Relaxed surfaces of Mo2B2Ga (I-4m2)

Miller indices refer to the conventional cell with roughly a = 3.1 Å, c = 22.9 Å. A slab's termination, or an adsorbate's site, needn't be the most stable one. Unless it was free, the lattice is the bulk crystal's, which may come from another functional.

A (001) slab (4 B, 2 Ga and 4 Mo atoms), relaxed in RPBE:
10
Lattice="3.1807 0 0 0 3.1807 0 0 0 24.4633" pbc="T T F"
Ga 0 0 7.162
Mo 1.59 1.59 8.928
B 0 0 9.618
B 0 1.59 10.614
Mo 1.59 0 11.355
Mo 0 1.59 13.108
B 1.59 0 13.849
B 0 0 14.845
Mo 1.59 1.59 15.535
Ga 0 0 17.302

A (001) slab with CO added as an adsorbate (16 B, 1 C, 8 Ga, 16 Mo and 1 O atoms), relaxed in RPBE with the first 20 atoms held:
42
Lattice="6.3614 0 0 0 6.3614 0 0 0 24.4633" pbc="T T F"
Ga 0 0 5.912
Ga 3.181 0 5.912
Ga 0 3.181 5.912
Ga 3.181 3.181 5.912
Mo 1.59 1.59 7.678
Mo 4.771 1.59 7.678
Mo 1.59 4.771 7.678
Mo 4.771 4.771 7.678
B 0 0 8.368
B 3.181 0 8.368
B 0 3.181 8.368
B 3.181 3.181 8.368
B 0 1.59 9.364
B 3.181 1.59 9.364
B 0 4.771 9.364
B 3.181 4.771 9.364
Mo 1.59 0 10.105
Mo 4.771 0 10.105
Mo 1.59 3.181 10.105
Mo 4.771 3.181 10.105
Mo 0.001 1.59 11.848
Mo 3.18 1.59 11.854
Mo 0.001 4.771 11.852
Mo 3.18 4.771 11.86
B 1.589 3.186 12.604
B 4.773 3.186 12.602
B 1.589 6.356 12.605
B 4.774 6.356 12.602
B 0.001 3.187 13.586
B 3.181 3.184 13.601
B 0.001 6.355 13.588
B 3.181 6.358 13.6
Mo 1.564 1.59 14.282
Mo 4.794 1.59 14.278
Mo 1.574 4.771 14.301
Mo 4.79 4.771 14.298
Ga 3.181 0.022 16.02
Ga 3.181 3.156 16.022
Ga 6.351 0.063 16.167
Ga 6.35 3.112 16.163
C 0.036 1.597 17.853
O 0.148 1.601 19.021

A (001) slab with CO added as an adsorbate (16 B, 1 C, 8 Ga, 16 Mo and 1 O atoms), relaxed in RPBE with the first 20 atoms held:
42
Lattice="6.3614 0 0 0 6.3614 0 0 0 24.4633" pbc="T T F"
Ga 0 0 5.912
Ga 3.181 0 5.912
Ga 0 3.181 5.912
Ga 3.181 3.181 5.912
Mo 1.59 1.59 7.678
Mo 4.771 1.59 7.678
Mo 1.59 4.771 7.678
Mo 4.771 4.771 7.678
B 0 0 8.368
B 3.181 0 8.368
B 0 3.181 8.368
B 3.181 3.181 8.368
B 0 1.59 9.364
B 3.181 1.59 9.364
B 0 4.771 9.364
B 3.181 4.771 9.364
Mo 1.59 0 10.105
Mo 4.771 0 10.105
Mo 1.59 3.181 10.105
Mo 4.771 3.181 10.105
Mo 3.194 1.592 11.859
Mo 6.349 1.592 11.859
Mo 3.193 4.769 11.858
Mo 6.349 4.769 11.858
B 4.773 0 12.612
B 1.592 3.18 12.583
B 4.772 3.181 12.615
B 1.592 6.361 12.587
B 3.19 0 13.598
B 6.358 0 13.597
B 0 3.18 13.586
B 3.183 3.18 13.587
Mo 1.594 1.571 14.275
Mo 4.772 1.578 14.312
Mo 1.594 4.788 14.273
Mo 4.772 4.785 14.309
Ga 0.035 3.183 15.999
Ga 3.147 3.182 16.006
Ga 0.039 6.354 16.133
Ga 3.088 6.356 16.153
C 1.547 0.023 17.82
O 1.525 0.064 18.993

A (001) slab (16 B, 8 Ga and 16 Mo atoms), relaxed in RPBE with the first 20 atoms held:
40
Lattice="6.3614 0 0 0 6.3614 0 0 0 24.4633" pbc="T T F"
Ga 0 0 5.912
Ga 3.181 0 5.912
Ga 0 3.181 5.912
Ga 3.181 3.181 5.912
Mo 1.59 1.59 7.678
Mo 4.771 1.59 7.678
Mo 1.59 4.771 7.678
Mo 4.771 4.771 7.678
B 0 0 8.368
B 3.181 0 8.368
B 0 3.181 8.368
B 3.181 3.181 8.368
B 0 1.59 9.364
B 3.181 1.59 9.364
B 0 4.771 9.364
B 3.181 4.771 9.364
Mo 1.59 0 10.105
Mo 4.771 0 10.105
Mo 1.59 3.181 10.105
Mo 4.771 3.181 10.105
Mo 0 1.59 11.86
Mo 3.181 1.59 11.86
Mo 0 4.771 11.86
Mo 3.181 4.771 11.86
B 1.59 0 12.602
B 4.771 0 12.602
B 1.59 3.181 12.602
B 4.771 3.181 12.602
B 0 0 13.595
B 3.181 0 13.594
B 0 3.181 13.596
B 3.181 3.181 13.596
Mo 1.59 1.59 14.288
Mo 4.771 1.59 14.286
Mo 1.59 4.771 14.288
Mo 4.771 4.771 14.286
Ga 3.182 0 16.046
Ga 6.36 0 16.05
Ga 3.182 3.181 16.048
Ga 6.361 3.181 16.048
